Relaxed structures: In0.125Ga0.875As/Al0.0625Ga0.9375As0.4375P0.5625 on Al0.0625Ga0.9375As0.4375P0.5625(001)

Each layer is strained to the substrate's lattice, and an alloy is one quasirandom cell.

Bulk In0.125Ga0.875As, strained in its (001) plane (16 As, 14 Ga and 2 In atoms), relaxed in r2SCAN+rVV10:
32
Lattice="7.822 0 0 0 7.822 0 0 0 11.7266" pbc="T T T"
Ga 0.023 3.93 0.696
Ga 3.891 3.925 0.706
In 0.022 7.813 0.71
Ga 3.885 7.806 0.715
As 5.872 3.998 2.101
As 1.955 3.91 2.199
As 5.773 7.729 2.198
As 2.043 0.006 2.295
Ga 1.974 1.978 3.702
In 5.858 1.978 3.687
Ga 1.97 5.847 3.691
Ga 5.851 5.84 3.68
As 7.819 5.863 5.13
As 0.089 1.957 5.223
As 3.829 1.965 5.243
As 3.913 5.849 5.151
Ga 0.015 3.931 6.623
Ga 3.898 3.929 6.622
Ga 0.015 7.801 6.621
Ga 3.897 7.799 6.622
As 5.853 3.913 8.042
As 1.97 3.926 8.063
As 1.958 7.808 8.083
As 5.864 7.82 8.062
Ga 1.975 1.971 9.502
Ga 5.845 1.97 9.504
Ga 1.973 5.854 9.504
Ga 5.844 5.853 9.503
As 0.002 2.045 10.902
As 0.01 5.784 10.882
As 3.907 1.953 10.994
As 3.893 5.868 10.973

Bulk Al0.0625Ga0.9375As0.4375P0.5625, strained in its (001) plane (1 Al, 7 As, 15 Ga and 9 P atoms), relaxed in r2SCAN+rVV10:
32
Lattice="7.822 0 0 0 7.822 0 0 0 11.0544" pbc="T T T"
Ga 7.783 7.821 0.634
Ga 3.954 0.048 0.681
Ga 3.914 3.865 0.734
Ga 7.818 3.909 0.686
P 5.883 0.015 2.048
P 1.939 3.897 2.045
P 5.881 3.897 2.048
As 1.941 0.017 2.052
Ga 5.915 1.965 3.418
Ga 1.954 5.818 3.406
Ga 5.87 5.858 3.369
Al 1.903 2.01 3.455
As 3.917 1.981 4.822
P 7.812 1.982 4.827
As 3.921 5.841 4.825
As 7.814 5.843 4.826
Ga 3.914 0.002 6.217
Ga 7.821 0.049 6.17
Ga 3.92 3.907 6.305
Ga 7.813 3.863 6.26
As 1.941 0.014 7.622
As 5.882 0.013 7.625
P 1.941 3.894 7.625
P 5.881 3.895 7.627
Ga 1.954 1.997 9.04
Ga 5.869 2.005 9.032
Ga 1.906 5.821 8.992
Ga 5.915 5.815 8.984
P 3.918 1.977 10.376
P 7.816 1.975 10.376
As 3.918 5.847 10.373
P 7.814 5.844 10.373

A superlattice of the two layers (2 Al, 35 As, 42 Ga, 4 In and 13 P atoms), relaxed in r2SCAN:
96
Lattice="7.822 0 0 0 7.822 0 0 0 34.175" pbc="T T T"
In 0.029 0.026 0.719
Ga 0.012 3.897 0.721
Ga 3.904 3.926 0.77
Ga 3.885 7.803 0.761
As 5.884 3.993 2.148
As 1.946 3.903 2.225
As 5.787 7.726 2.219
As 2.036 0.007 2.322
Ga 1.976 1.977 3.728
In 5.861 1.967 3.715
Ga 1.961 5.844 3.707
Ga 5.865 5.843 3.705
As 0.093 1.954 5.244
As 0.001 5.863 5.155
As 3.914 5.85 5.157
As 3.83 1.963 5.261
Ga 0.017 3.928 6.637
Ga 3.901 3.932 6.629
Ga 0.017 7.801 6.638
Ga 3.898 7.796 6.631
As 5.854 3.914 8.049
As 1.974 3.926 8.069
As 1.961 7.808 8.089
As 5.865 7.819 8.069
Ga 1.976 1.969 9.501
Ga 5.847 1.97 9.504
Ga 1.975 5.855 9.504
Ga 5.846 5.853 9.506
As 0.004 2.043 10.9
As 0.013 5.79 10.88
As 3.907 1.951 10.988
As 3.894 5.87 10.967
Ga 0.03 3.932 12.409
Ga 3.888 3.925 12.416
In 0.023 7.815 12.441
Ga 3.887 7.807 12.432
As 5.871 4.002 13.793
As 1.96 3.912 13.913
As 5.768 7.73 13.919
As 2.051 0.006 14.014
Ga 1.98 1.98 15.412
In 5.855 1.995 15.381
Ga 1.98 5.846 15.405
Ga 5.842 5.827 15.38
As 7.812 5.854 16.808
As 0.084 1.964 16.908
As 3.837 1.984 16.949
As 3.922 5.833 16.869
Ga 0.014 3.935 18.309
Ga 3.941 7.806 18.299
Ga 7.795 7.795 18.276
Ga 3.897 3.923 18.368
P 5.877 0.003 19.66
P 1.937 3.926 19.688
P 5.883 3.909 19.654
As 1.947 7.806 19.695
Ga 5.905 1.968 21.017
Ga 5.873 5.856 20.993
Al 1.907 2.007 21.057
Ga 1.949 5.814 21.07
As 3.915 1.981 22.431
P 7.809 1.984 22.421
As 3.929 5.839 22.455
As 7.803 5.846 22.461
Ga 3.915 0.005 23.831
Ga 7.815 0.062 23.777
Ga 3.921 3.901 23.921
Ga 7.806 3.856 23.869
As 1.934 0.017 25.226
As 5.884 0.016 25.233
P 1.936 3.893 25.232
P 5.881 3.891 25.239
Ga 1.947 1.996 26.643
Ga 5.871 2.002 26.635
Ga 1.897 5.824 26.594
Ga 5.918 5.816 26.586
P 3.918 1.971 27.961
P 7.811 1.975 27.98
P 7.81 5.844 27.982
As 3.915 5.856 27.964
Ga 7.778 0.002 29.292
Ga 3.954 0.055 29.329
Ga 7.811 3.905 29.347
Ga 3.915 3.861 29.352
As 1.943 0.028 30.697
P 5.877 0.02 30.705
P 1.961 3.883 30.669
P 5.854 3.896 30.69
Ga 1.976 5.806 32.004
Ga 5.844 5.856 32.012
Al 1.921 2.018 32.105
Ga 5.895 1.975 32.073
P 7.815 2.06 33.437
As 0.013 5.778 33.385
As 3.913 1.959 33.517
As 3.894 5.859 33.477
